Relaxed structures from a DFT study of interstitial Na at the Si core of the basal 30° Shockley partial in SiC (P63mc)

They can include metastable forms and reference structures, such as a clean host or a free molecule. Learned potentials proposed many of the starting structures, and made any amorphous part.

The defect in the dipole's cell (C448NaSi448, charge +1), relaxed in r2SCAN:
897
Lattice="19.1785 -20.1684 -0.681 18.2296 20.1684 0.7312 0 0 12.3107" pbc="T T T"
Si 11.865 0.262 0.037
C 19.052 -2.835 0.127
C 24.467 -2.815 0.088
Si 20.818 -2.201 0.084
Si 26.253 -2.199 0.062
C 15.387 -0.332 0.067
Si 27.625 0.587 0.07
C 17.274 -17.959 0.208
Si 20.837 -17.335 0.208
C 20.895 -5.355 0.223
Si 19.101 -4.731 0.21
Si 15.481 -2.221 0.175
C 15.553 -15.437 0.29
C 20.887 -15.445 0.259
Si 19.114 -14.811 0.267
C 19.14 -12.916 0.294
C 24.501 -12.932 0.324
Si 15.586 -12.29 0.323
Si 20.925 -12.293 0.296
C 15.592 -10.406 0.321
C 20.931 -10.401 0.305
Si 17.369 -9.775 0.299
Si 22.712 -9.768 0.331
C 12.033 -7.894 0.348
C 17.36 -7.883 0.276
C 22.704 -7.863 0.323
Si 15.58 -7.263 0.289
Si 20.915 -7.247 0.278
C 15.558 -5.379 0.258
Si 13.778 -4.757 0.301
Si 24.486 -4.716 0.26
C 13.735 -2.865 0.264
Si 10.248 -2.32 0.332
C 13.806 -12.905 0.358
C 10.258 -10.39 0.417
C 26.29 -10.417 0.411
Si 12.038 -9.774 0.368
Si 10.254 -7.285 0.41
Si 26.287 -7.251 0.437
C 10.249 -5.415 0.415
C 26.292 -5.342 0.424
Si 28.075 -9.791 0.479
C 28.076 -7.881 0.518
Si 8.48 -4.785 0.493
C 8.486 -2.908 0.535
C 31.711 -5.377 0.647
Si 29.943 -4.754 0.624
Si 8.667 0.245 0.592
C 30.042 -2.855 0.744
C 3.224 -2.846 0.68
Si 5.002 -2.223 0.657
Si 31.828 -2.207 0.769
C 5.075 -0.329 0.756
Si 3.329 0.311 0.789
C 31.909 -0.308 0.879
Si 35.436 0.32 0.864
C 3.426 2.201 0.884
Si 7.051 2.784 0.945
Si 30.18 0.338 0.959
C 8.848 2.112 0.992
C 30.21 2.237 1.035
Si 33.746 2.845 0.976
C 7.09 4.682 1.006
Si 5.303 5.333 0.974
Si 28.491 2.984 1.134
C 28.493 4.832 1.147
Si 10.697 5.29 1.129
Si 32.02 5.375 1.068
C 10.691 7.203 1.139
Si 7.112 7.849 1.057
Si 26.711 5.427 1.212
C 26.709 7.3 1.212
Si 12.476 7.84 1.219
Si 28.489 7.908 1.158
C 12.473 9.738 1.239
Si 24.927 10.402 1.218
C 24.931 12.281 1.218
Si 25.081 0.334 1.349
C 25.005 2.24 1.259
Si 12.52 2.781 1.348
Si 23.221 2.863 1.323
C 12.496 4.678 1.259
C 17.862 4.724 1.343
C 23.184 4.75 1.291
Si 16.074 5.345 1.321
Si 21.402 5.372 1.319
C 16.053 7.241 1.286
C 21.385 7.263 1.297
Si 17.828 7.872 1.301
Si 23.153 7.899 1.268
C 17.822 9.761 1.297
C 23.151 9.777 1.257
Si 14.258 10.375 1.277
Si 19.6 10.397 1.292
C 14.271 12.275 1.305
C 19.611 12.289 1.305
Si 12.496 12.896 1.282
Si 17.838 12.909 1.322
Si 23.162 12.909 1.268
C 23.178 14.791 1.304
Si 21.416 15.43 1.347
C 23.346 -0.303 1.448
C 14.336 2.187 1.409
C 19.698 2.215 1.389
Si 17.909 2.836 1.401
C 17.868 14.799 1.361
Si 16.103 15.43 1.374
C 16.162 17.327 1.449
Si 17.943 17.961 1.447
C 18.047 -0.323 1.539
Si 19.791 0.321 1.485
C 18.014 19.857 1.516
C 21.736 -2.824 1.641
Si 23.511 -2.187 1.607
Si 14.444 0.296 1.583
C 19.934 -17.961 1.735
C 16.384 -2.849 1.709
Si 18.137 -2.212 1.651
C 12.657 -0.354 1.683
Si 18.171 -17.33 1.755
C 18.216 -15.442 1.802
Si 16.448 -14.807 1.829
Si 21.793 -14.817 1.806
C 21.819 -12.918 1.834
Si 18.252 -12.292 1.836
C 18.26 -10.404 1.838
Si 20.038 -9.771 1.838
C 14.694 -7.883 1.838
C 20.029 -7.875 1.819
Si 18.245 -7.256 1.806
C 18.221 -5.368 1.761
C 23.587 -5.336 1.806
Si 16.436 -4.742 1.776
Si 21.782 -4.722 1.751
C 27.231 -2.738 1.776
Si 12.822 -2.236 1.796
C 16.471 -12.916 1.854
Si 12.926 -12.273 1.906
Si 23.606 -12.298 1.859
C 12.929 -10.398 1.899
C 23.61 -10.399 1.879
Si 14.703 -9.772 1.861
Si 25.394 -9.769 1.941
Si 12.913 -7.267 1.874
Si 23.598 -7.235 1.867
C 12.892 -5.381 1.857
Si 11.112 -4.759 1.937
C 11.063 -2.834 1.944
Si 9.365 -9.772 1.965
C 9.364 -7.898 1.954
C 25.389 -7.857 1.963
Si 7.591 -7.275 2.017
C 7.6 -5.401 2.043
Si 27.207 -4.675 1.951
Si 28.974 -7.246 2.077
C 28.988 -5.339 2.113
Si 5.842 -4.75 2.108
Si 7.666 -2.26 2.118
Si 32.604 -4.736 2.214
C 5.878 -2.857 2.169
Si 2.357 -2.21 2.233
Si 29.073 -2.172 2.211
C 7.826 -0.369 2.196
C 32.665 -2.837 2.305
Si 34.458 -2.206 2.316
C 2.425 -0.315 2.308
Si 0.674 0.317 2.336
Si 6.027 0.285 2.283
C 34.537 -0.31 2.396
Si 32.784 0.327 2.438
Si 27.634 0.556 2.378
Si 4.346 2.818 2.44
C 29.274 -0.298 2.487
C 6.126 2.173 2.452
C 32.851 2.216 2.512
C 4.395 4.711 2.498
Si 9.779 2.724 2.622
Si 31.101 2.863 2.575
C 9.79 4.642 2.632
C 31.127 4.75 2.612
Si 8.001 5.305 2.57
C 8.009 7.217 2.602
C 27.618 2.379 2.69
Si 29.375 5.428 2.679
C 29.378 7.301 2.689
Si 9.795 7.84 2.67
C 9.791 9.746 2.707
C 25.816 9.78 2.747
Si 25.845 2.932 2.774
C 25.827 4.8 2.763
Si 13.393 5.323 2.801
Si 24.05 5.404 2.815
C 13.377 7.224 2.771
C 18.72 7.254 2.845
C 24.043 7.286 2.803
Si 15.155 7.859 2.816
Si 20.492 7.885 2.835
Si 25.817 7.91 2.758
C 15.149 9.752 2.821
C 20.488 9.77 2.826
Si 11.575 10.379 2.768
Si 16.93 10.389 2.836
Si 22.264 10.404 2.803
C 11.579 12.288 2.804
C 22.272 12.29 2.81
Si 20.501 12.913 2.844
C 26.029 -0.246 2.92
C 11.605 2.132 2.891
C 17.031 2.204 2.95
C 22.346 2.233 2.875
Si 15.233 2.821 2.935
Si 20.565 2.85 2.912
C 15.188 4.71 2.86
C 20.523 4.737 2.868
Si 18.74 5.36 2.874
C 16.941 12.286 2.856
Si 15.165 12.906 2.855
C 15.195 14.799 2.897
C 20.524 14.799 2.882
Si 18.76 15.433 2.909
C 20.68 -0.311 3.034
Si 22.422 0.339 2.968
C 18.806 17.327 2.975
C 15.394 -0.337 3.11
Si 17.137 0.309 3.057
C 19.03 -2.836 3.198
C 24.435 -2.785 3.194
Si 15.481 -2.225 3.237
Si 20.786 -2.2 3.151
Si 26.215 -2.111 3.229
C 17.272 -17.96 3.287
Si 20.84 -17.334 3.284
C 20.889 -15.443 3.336
Si 19.115 -14.81 3.345
C 15.559 -5.379 3.331
C 20.893 -5.357 3.298
Si 19.097 -4.732 3.285
Si 24.478 -4.689 3.347
C 13.736 -2.869 3.319
Si 11.787 0.252 3.286
C 15.553 -15.438 3.369
C 13.806 -12.905 3.436
C 19.142 -12.915 3.371
C 24.5 -12.924 3.402
Si 15.586 -12.289 3.399
Si 20.927 -12.291 3.373
C 15.592 -10.406 3.395
C 20.933 -10.399 3.382
Si 12.038 -9.773 3.444
Si 17.369 -9.775 3.375
Si 22.715 -9.764 3.409
C 12.034 -7.893 3.425
C 17.36 -7.882 3.351
C 22.707 -7.862 3.401
Si 15.581 -7.263 3.366
Si 20.916 -7.248 3.355
Si 13.779 -4.76 3.373
C 10.258 -10.386 3.495
C 26.289 -10.401 3.489
Si 10.254 -7.286 3.478
Si 26.291 -7.204 3.511
C 10.248 -5.417 3.485
C 26.289 -5.282 3.494
Si 28.073 -9.773 3.556
C 28.07 -7.858 3.596
Si 8.477 -4.791 3.582
C 8.474 -2.919 3.646
Si 10.226 -2.318 3.592
C 31.675 -5.356 3.723
Si 29.895 -4.708 3.692
Si 5.005 -2.222 3.727
C 3.228 -2.846 3.752
C 29.921 -2.809 3.783
Si 31.749 -2.193 3.835
C 5.085 -0.328 3.799
Si 3.334 0.311 3.846
Si 8.592 0.261 3.842
Si 35.432 0.319 3.944
C 31.866 -0.298 3.964
Si 30.114 0.351 4.029
C 3.43 2.201 3.959
Si 7.036 2.8 4.03
C 8.812 2.136 4.089
C 30.203 2.24 4.113
Si 33.744 2.844 4.054
C 7.082 4.693 4.085
Si 5.3 5.341 4.053
Si 32.021 5.375 4.146
Si 7.112 7.858 4.135
C 10.215 -0.509 4.155
Si 28.478 2.95 4.207
C 28.488 4.817 4.224
Si 10.699 5.292 4.204
C 10.692 7.207 4.216
Si 28.488 7.914 4.236
C 24.976 2.297 4.322
C 12.501 4.684 4.33
Si 26.712 5.43 4.287
C 26.71 7.304 4.289
Si 12.475 7.846 4.296
Si 23.151 7.902 4.345
C 12.468 9.748 4.315
C 23.151 9.779 4.334
Si 24.928 10.403 4.295
C 24.932 12.283 4.294
Si 23.163 12.91 4.344
Si 25.051 0.42 4.387
Si 12.534 2.792 4.42
Si 23.202 2.886 4.393
C 17.859 4.724 4.42
C 23.172 4.767 4.367
Si 16.071 5.345 4.399
Si 21.395 5.381 4.395
C 16.052 7.241 4.364
C 21.381 7.269 4.374
Si 17.827 7.874 4.379
C 17.821 9.763 4.374
Si 14.252 10.383 4.354
Si 19.599 10.398 4.369
C 14.258 12.286 4.383
C 19.609 12.291 4.382
Si 12.477 12.914 4.36
Si 17.834 12.912 4.399
C 17.861 14.802 4.439
C 23.179 14.791 4.377
Si 21.417 15.43 4.422
C 23.318 -0.277 4.503
C 14.354 2.188 4.481
C 19.693 2.217 4.467
Si 17.905 2.835 4.479
Si 16.092 15.433 4.451
C 16.141 17.329 4.525
Si 17.933 17.961 4.525
C 18.024 -0.322 4.619
Si 14.53 0.295 4.644
Si 19.773 0.322 4.562
C 18.009 19.857 4.597
C 21.675 -2.82 4.702
Si 18.121 -2.211 4.727
Si 23.422 -2.167 4.653
C 12.843 -0.369 4.739
C 19.936 -17.961 4.811
Si 18.172 -17.331 4.831
C 18.216 -5.367 4.838
Si 21.771 -4.716 4.827
C 16.368 -2.845 4.788
C 18.217 -15.442 4.879
Si 16.448 -14.807 4.907
Si 21.791 -14.811 4.884
C 16.47 -12.914 4.932
C 21.82 -12.912 4.912
Si 18.252 -12.292 4.914
Si 23.609 -12.292 4.938
C 18.259 -10.404 4.915
Si 14.708 -9.777 4.939
Si 20.037 -9.771 4.915
C 14.705 -7.895 4.915
C 20.027 -7.874 4.895
Si 18.242 -7.256 4.883
Si 23.597 -7.226 4.946
C 12.927 -5.42 4.934
C 23.581 -5.333 4.885
Si 16.429 -4.74 4.854
C 27.154 -2.693 4.94
Si 12.869 -2.263 4.87
Si 12.926 -12.271 4.983
C 12.93 -10.396 4.977
C 23.615 -10.39 4.957
Si 9.367 -9.767 5.044
Si 25.4 -9.748 5.021
C 9.367 -7.89 5.033
C 25.399 -7.815 5.048
Si 12.93 -7.287 4.952
Si 11.153 -4.839 5.011
C 11.165 -3.01 5.014
Si 7.59 -7.277 5.096
C 7.592 -5.406 5.123
Si 27.181 -4.622 5.063
Si 28.964 -7.224 5.156
C 28.964 -5.313 5.195
Si 5.832 -4.756 5.186
C 5.847 -2.871 5.249
Si 7.604 -2.252 5.2
Si 32.581 -4.73 5.286
Si 2.364 -2.21 5.308
Si 28.983 -2.141 5.306
C 7.615 -0.359 5.298
C 32.614 -2.832 5.372
Si 34.432 -2.205 5.388
C 2.443 -0.315 5.383
Si 0.682 0.317 5.411
Si 5.93 0.302 5.375
C 29.165 -0.262 5.534
C 34.526 -0.31 5.47
Si 32.773 0.326 5.504
C 6.102 2.187 5.533
Si 4.335 2.83 5.52
C 32.846 2.215 5.589
Si 31.096 2.862 5.645
C 4.389 4.72 5.575
Si 8.003 5.307 5.646
C 27.582 2.399 5.741
Si 9.798 2.737 5.689
C 9.796 4.649 5.709
C 31.124 4.749 5.689
Si 29.374 5.433 5.745
C 8.009 7.22 5.677
Si 9.794 7.845 5.747
Si 25.821 2.962 5.837
C 25.818 4.82 5.84
C 13.375 7.224 5.848
C 29.378 7.303 5.763
Si 25.816 7.912 5.835
C 9.788 9.755 5.783
C 25.817 9.783 5.825
Si 11.571 10.388 5.846
C 10.243 -0.518 5.895
C 25.873 -0.174 5.915
C 15.187 4.709 5.941
C 20.519 4.741 5.946
Si 13.391 5.321 5.881
Si 24.042 5.416 5.891
C 18.719 7.255 5.922
C 24.039 7.294 5.88
Si 15.154 7.861 5.893
Si 20.49 7.889 5.913
C 15.147 9.755 5.896
C 20.488 9.772 5.904
Si 16.928 10.391 5.913
Si 22.264 10.405 5.88
C 11.569 12.3 5.885
C 16.936 12.289 5.933
C 22.273 12.292 5.887
Si 15.157 12.911 5.931
Si 20.502 12.914 5.921
Si 22.407 0.351 6.034
Si 27.567 0.573 6.038
C 11.636 2.151 5.95
C 17.03 2.205 6.033
C 22.341 2.245 5.954
Si 15.23 2.82 6.016
Si 20.56 2.855 5.991
Si 18.738 5.363 5.951
C 15.18 14.805 5.973
C 20.525 14.801 5.958
Si 18.76 15.434 5.984
C 18.81 17.328 6.047
C 20.672 -0.309 6.11
C 24.268 -2.785 6.206
Si 20.764 -2.198 6.226
Si 25.969 -2.011 6.239
C 15.388 -0.332 6.223
Si 11.866 0.262 6.193
Si 17.134 0.31 6.157
C 19.016 -2.837 6.277
Si 15.482 -2.221 6.33
C 17.271 -17.959 6.362
Si 20.838 -17.333 6.363
C 15.552 -15.437 6.445
C 20.888 -15.443 6.413
Si 19.115 -14.81 6.422
C 19.141 -12.915 6.449
C 17.361 -7.881 6.431
Si 15.581 -7.262 6.445
Si 20.913 -7.248 6.431
C 15.559 -5.377 6.413
C 20.887 -5.356 6.375
Si 19.092 -4.731 6.363
Si 24.45 -4.668 6.43
C 13.736 -2.865 6.419
C 13.805 -12.905 6.514
C 24.503 -12.927 6.479
Si 15.585 -12.289 6.478
Si 20.926 -12.291 6.452
C 15.592 -10.406 6.476
C 20.931 -10.4 6.46
Si 12.038 -9.773 6.524
Si 17.369 -9.774 6.454
Si 22.712 -9.765 6.485
C 12.034 -7.893 6.504
C 22.702 -7.863 6.475
Si 13.778 -4.757 6.456
Si 10.249 -2.32 6.487
C 10.258 -10.388 6.573
C 26.291 -10.404 6.562
Si 28.071 -9.769 6.634
Si 10.254 -7.285 6.566
Si 26.296 -7.171 6.619
C 10.25 -5.414 6.571
C 26.304 -5.185 6.648
Si 8.48 -4.785 6.649
C 28.07 -7.845 6.681
C 8.487 -2.908 6.691
Si 8.667 0.246 6.748
C 31.668 -5.349 6.805
Si 29.879 -4.712 6.776
C 3.226 -2.846 6.834
Si 5.003 -2.223 6.812
C 29.845 -2.808 6.895
Si 31.734 -2.196 6.923
C 5.076 -0.329 6.911
Si 3.329 0.311 6.944
C 31.866 -0.302 7.032
Si 35.429 0.32 7.015
C 3.427 2.201 7.039
Si 30.127 0.338 7.096
C 8.848 2.112 7.147
Si 7.051 2.785 7.1
Si 33.742 2.844 7.128
Si 5.304 5.336 7.129
C 30.19 2.238 7.186
C 7.09 4.683 7.16
Si 32.018 5.374 7.222
Si 7.113 7.857 7.21
Si 28.479 2.997 7.263
C 28.488 4.842 7.296
Si 10.697 5.292 7.283
C 10.691 7.207 7.292
Si 28.488 7.91 7.314
Si 24.984 0.459 7.45
C 24.965 2.323 7.402
C 12.496 4.679 7.414
C 23.167 4.776 7.445
Si 26.706 5.435 7.366
C 16.053 7.242 7.44
C 26.707 7.306 7.368
Si 12.474 7.846 7.371
Si 23.15 7.904 7.424
C 12.469 9.747 7.389
C 23.15 9.78 7.413
Si 14.252 10.384 7.431
Si 19.599 10.399 7.446
Si 24.927 10.402 7.374
C 24.931 12.281 7.373
Si 12.476 12.917 7.44
Si 23.162 12.909 7.423
C 19.698 2.219 7.549
Si 12.521 2.782 7.503
Si 23.192 2.9 7.475
C 17.861 4.725 7.499
Si 16.073 5.347 7.476
Si 21.391 5.385 7.474
C 21.379 7.272 7.452
Si 17.827 7.875 7.456
C 17.821 9.763 7.451
C 14.257 12.288 7.46
C 19.609 12.291 7.459
Si 17.835 12.912 7.475
C 17.861 14.801 7.512
C 23.179 14.791 7.459
Si 16.093 15.433 7.522
Si 21.417 15.43 7.501
C 23.289 -0.276 7.591
Si 19.787 0.324 7.647
C 14.337 2.187 7.564
Si 17.909 2.837 7.558
C 16.146 17.329 7.585
Si 17.935 17.962 7.593
Si 23.369 -2.174 7.724
C 18.046 -0.323 7.701
Si 14.446 0.296 7.739
C 18.008 19.857 7.668
C 21.646 -2.826 7.79
Si 18.133 -2.211 7.814
C 12.659 -0.354 7.839
C 19.933 -17.961 7.888
Si 18.17 -17.33 7.907
C 18.22 -5.366 7.919
Si 16.435 -4.741 7.934
Si 21.759 -4.723 7.909
C 16.382 -2.848 7.87
C 18.216 -15.442 7.956
Si 16.448 -14.807 7.983
Si 21.793 -14.817 7.961
C 16.471 -12.916 8.009
C 21.819 -12.918 7.989
Si 18.252 -12.292 7.991
Si 23.606 -12.298 8.015
C 18.259 -10.404 7.993
C 23.609 -10.399 8.033
Si 14.703 -9.773 8.017
Si 20.037 -9.771 7.994
C 14.694 -7.883 7.994
C 20.028 -7.874 7.974
Si 12.913 -7.267 8.03
Si 18.244 -7.255 7.963
Si 23.589 -7.237 8.019
C 12.893 -5.381 8.013
C 23.567 -5.34 7.961
Si 12.824 -2.236 7.953
Si 12.925 -12.274 8.062
C 12.928 -10.399 8.055
Si 9.365 -9.772 8.121
Si 25.393 -9.768 8.088
C 9.364 -7.898 8.11
C 25.383 -7.854 8.111
Si 11.113 -4.759 8.092
C 11.065 -2.834 8.101
Si 7.591 -7.275 8.172
Si 28.983 -7.253 8.245
C 7.6 -5.401 8.198
C 29.017 -5.353 8.304
Si 5.842 -4.75 8.263
Si 27.254 -4.687 8.346
C 5.878 -2.857 8.324
Si 7.666 -2.26 8.273
Si 27.606 0.617 8.334
Si 32.605 -4.734 8.359
C 32.664 -2.834 8.43
Si 2.356 -2.21 8.384
C 7.826 -0.369 8.351
Si 6.027 0.285 8.438
Si 34.458 -2.206 8.45
C 2.424 -0.315 8.46
C 34.529 -0.309 8.544
Si 0.674 0.318 8.487
Si 29.148 -2.195 8.572
Si 25.982 -2.026 8.611
Si 32.774 0.329 8.584
C 6.126 2.173 8.607
Si 4.346 2.818 8.595
C 29.231 -0.283 8.664
C 32.844 2.216 8.663
Si 31.093 2.86 8.723
C 4.395 4.711 8.652
Si 8.001 5.305 8.723
C 27.606 2.391 8.818
Si 9.779 2.724 8.776
C 9.79 4.642 8.786
C 31.122 4.747 8.766
Si 29.37 5.423 8.834
C 8.008 7.218 8.753
C 29.376 7.297 8.846
Si 9.794 7.841 8.822
C 25.959 -0.157 8.931
Si 25.835 2.944 8.928
C 25.822 4.807 8.922
C 13.377 7.224 8.923
Si 25.816 7.91 8.916
C 9.791 9.748 8.857
C 25.816 9.78 8.904
Si 11.578 10.376 8.924
C 11.605 2.132 9.046
C 22.349 2.241 9.039
C 15.189 4.71 9.016
C 20.522 4.74 9.025
Si 13.393 5.323 8.954
Si 18.739 5.362 9.03
Si 24.046 5.41 8.971
C 18.72 7.254 9
C 24.041 7.289 8.959
Si 15.156 7.859 8.969
Si 20.491 7.887 8.992
C 15.149 9.752 8.971
C 20.488 9.771 8.982
Si 16.931 10.389 8.99
Si 22.264 10.404 8.959
C 11.585 12.283 8.965
C 16.942 12.286 9.009
C 22.272 12.291 8.965
Si 15.166 12.906 9.007
Si 20.501 12.913 8.998
C 15.196 14.799 9.047
C 20.524 14.8 9.035
Si 22.421 0.348 9.134
C 17.033 2.204 9.108
Si 15.234 2.821 9.091
Si 20.565 2.854 9.074
Si 18.759 15.433 9.06
C 18.804 17.327 9.12
C 24.384 -2.79 9.244
C 20.684 -0.308 9.204
Si 17.139 0.31 9.218
C 27.464 -2.885 9.254
Si 20.786 -2.197 9.329
C 15.397 -0.337 9.269
C 17.272 -17.959 9.438
Si 20.839 -17.335 9.438
Si 19.094 -4.731 9.447
C 19.032 -2.835 9.37
Si 15.483 -2.224 9.397
Si 11.787 0.252 9.441
C 15.552 -15.437 9.522
C 20.888 -15.445 9.49
Si 19.115 -14.812 9.499
C 19.14 -12.916 9.526
Si 20.925 -12.294 9.529
C 20.93 -10.402 9.537
Si 17.369 -9.775 9.531
C 17.36 -7.882 9.508
Si 15.581 -7.263 9.522
Si 20.913 -7.249 9.512
C 15.56 -5.378 9.489
C 20.888 -5.356 9.461
Si 13.78 -4.76 9.529
Si 24.475 -4.706 9.489
C 13.738 -2.869 9.477
C 13.806 -12.907 9.591
C 24.498 -12.928 9.556
Si 15.586 -12.29 9.554
C 15.592 -10.406 9.55
C 26.287 -10.413 9.639
Si 12.037 -9.774 9.599
Si 22.712 -9.77 9.564
C 12.034 -7.894 9.581
C 22.702 -7.867 9.555
Si 10.254 -7.287 9.634
C 10.248 -5.417 9.641
C 10.257 -10.389 9.651
Si 28.075 -9.792 9.712
Si 26.273 -7.274 9.683
C 26.259 -5.397 9.715
Si 8.477 -4.791 9.737
Si 10.226 -2.318 9.748
C 28.073 -7.885 9.756
C 8.473 -2.919 9.801
C 31.727 -5.381 9.885
Si 29.971 -4.746 9.867
C 3.225 -2.846 9.905
Si 5.003 -2.223 9.881
C 30.135 -2.838 9.998
Si 31.867 -2.198 10.012
C 5.085 -0.328 9.954
Si 3.333 0.31 10
Si 8.592 0.261 9.997
C 31.885 -0.299 10.123
Si 35.434 0.319 10.093
C 3.429 2.2 10.114
Si 30.136 0.36 10.203
C 8.812 2.136 10.244
Si 7.036 2.8 10.185
Si 33.744 2.844 10.205
C 7.082 4.692 10.239
Si 5.299 5.339 10.207
Na 27.527 -0.821 10.336
C 10.215 -0.509 10.31
C 30.207 2.238 10.273
Si 32.02 5.373 10.299
Si 7.111 7.851 10.287
Si 28.475 2.926 10.359
C 28.484 4.798 10.38
Si 10.699 5.29 10.357
Si 26.711 5.421 10.447
C 10.692 7.204 10.368
C 26.71 7.297 10.447
Si 12.476 7.839 10.448
Si 28.487 7.91 10.392
C 24.932 12.282 10.45
Si 25.082 0.383 10.548
C 25 2.269 10.492
C 12.501 4.683 10.485
C 23.18 4.758 10.524
C 16.052 7.24 10.518
C 21.383 7.266 10.53
Si 17.827 7.872 10.534
Si 23.152 7.901 10.502
C 12.474 9.737 10.466
C 17.822 9.761 10.529
C 23.151 9.778 10.491
Si 14.26 10.375 10.509
Si 19.6 10.397 10.525
Si 24.927 10.403 10.451
C 14.275 12.274 10.538
C 19.611 12.289 10.537
Si 12.501 12.894 10.518
Si 23.162 12.909 10.499
C 23.178 14.791 10.532
C 14.353 2.188 10.636
C 19.698 2.216 10.628
Si 12.534 2.792 10.575
Si 17.907 2.835 10.637
Si 23.217 2.875 10.557
C 17.861 4.723 10.577
Si 16.072 5.344 10.554
Si 21.4 5.376 10.552
Si 17.838 12.909 10.553
C 17.866 14.799 10.591
Si 16.1 15.431 10.601
Si 21.416 15.43 10.576
C 23.359 -0.29 10.667
Si 19.784 0.322 10.729
C 16.152 17.328 10.665
Si 17.939 17.96 10.672
C 18.011 19.856 10.747
Si 23.523 -2.176 10.812
C 18.032 -0.32 10.782
Si 14.53 0.295 10.801
C 16.375 -2.844 10.95
C 21.744 -2.819 10.871
Si 18.131 -2.21 10.895
C 12.842 -0.369 10.895
C 19.936 -17.962 10.966
Si 18.172 -17.332 10.985
C 18.216 -15.443 11.034
Si 21.789 -14.815 11.04
Si 18.242 -7.256 11.041
C 18.217 -5.367 10.998
C 23.58 -5.337 11.035
Si 16.431 -4.74 11.013
Si 21.78 -4.719 10.986
C 27.457 -2.953 10.992
Si 12.868 -2.263 11.026
Si 16.448 -14.807 11.061
C 16.47 -12.915 11.087
C 21.815 -12.919 11.067
Si 12.925 -12.275 11.138
Si 18.252 -12.293 11.069
Si 23.603 -12.303 11.093
C 12.929 -10.398 11.132
C 18.258 -10.405 11.071
C 23.605 -10.408 11.113
Si 14.707 -9.779 11.094
Si 20.037 -9.772 11.072
C 14.705 -7.896 11.071
C 20.027 -7.875 11.053
Si 12.93 -7.287 11.108
Si 23.595 -7.243 11.098
C 12.926 -5.421 11.09
Si 9.366 -9.769 11.199
Si 25.389 -9.786 11.175
C 9.366 -7.891 11.188
C 25.378 -7.885 11.202
Si 11.153 -4.839 11.166
Si 27.253 -4.804 11.231
C 11.164 -3.01 11.169
Si 7.59 -7.277 11.251
Si 29 -7.284 11.313
C 7.592 -5.406 11.278
Si 5.832 -4.756 11.341
C 29.04 -5.398 11.354
Si 32.627 -4.742 11.446
C 5.845 -2.871 11.404
Si 7.602 -2.252 11.355
C 32.711 -2.842 11.539
Si 29.229 -2.269 11.529
Si 2.363 -2.211 11.463
Si 34.483 -2.208 11.548
C 7.614 -0.359 11.453
C 2.443 -0.315 11.537
Si 5.93 0.301 11.53
C 34.545 -0.31 11.624
Si 0.683 0.316 11.566
C 29.217 -0.298 11.746
Si 32.797 0.33 11.661
C 6.102 2.186 11.688
C 32.853 2.218 11.744
Si 4.335 2.829 11.675
C 4.388 4.717 11.73
Si 9.798 2.736 11.844
Si 31.103 2.865 11.805
C 31.127 4.749 11.844
Si 8.002 5.304 11.801
C 8.009 7.215 11.832
C 27.605 2.372 11.919
C 9.796 4.648 11.864
Si 29.373 5.422 11.902
C 29.377 7.295 11.918
Si 9.796 7.835 11.902
C 9.794 9.738 11.938
C 10.242 -0.518 12.049
Si 25.841 2.929 12.012
C 25.824 4.796 12.002
Si 13.391 5.319 12.036
Si 24.051 5.403 12.05
C 13.375 7.22 12.004
C 24.043 7.285 12.036
Si 15.155 7.856 12.049
Si 25.818 7.909 11.992
C 25.817 9.781 11.98
Si 11.584 10.365 12.001
Si 22.264 10.404 12.036
C 11.599 12.264 12.039
C 22.273 12.291 12.043
C 26.005 -0.305 12.09
C 11.636 2.151 12.105
C 22.358 2.227 12.113
Si 20.572 2.848 12.149
C 15.187 4.709 12.097
C 20.527 4.735 12.102
Si 18.743 5.359 12.107
C 18.722 7.252 12.077
Si 20.493 7.884 12.069
C 15.151 9.748 12.052
C 20.489 9.769 12.06
Si 16.932 10.386 12.069
C 16.946 12.282 12.088
Si 15.172 12.9 12.087
Si 20.502 12.914 12.076
C 15.21 14.793 12.13
C 20.526 14.8 12.113
Si 18.762 15.433 12.14
Si 22.45 0.333 12.205
C 17.029 2.205 12.189
Si 15.229 2.82 12.172
C 18.808 17.328 12.202
C 20.702 -0.312 12.271
Si 17.134 0.311 12.313
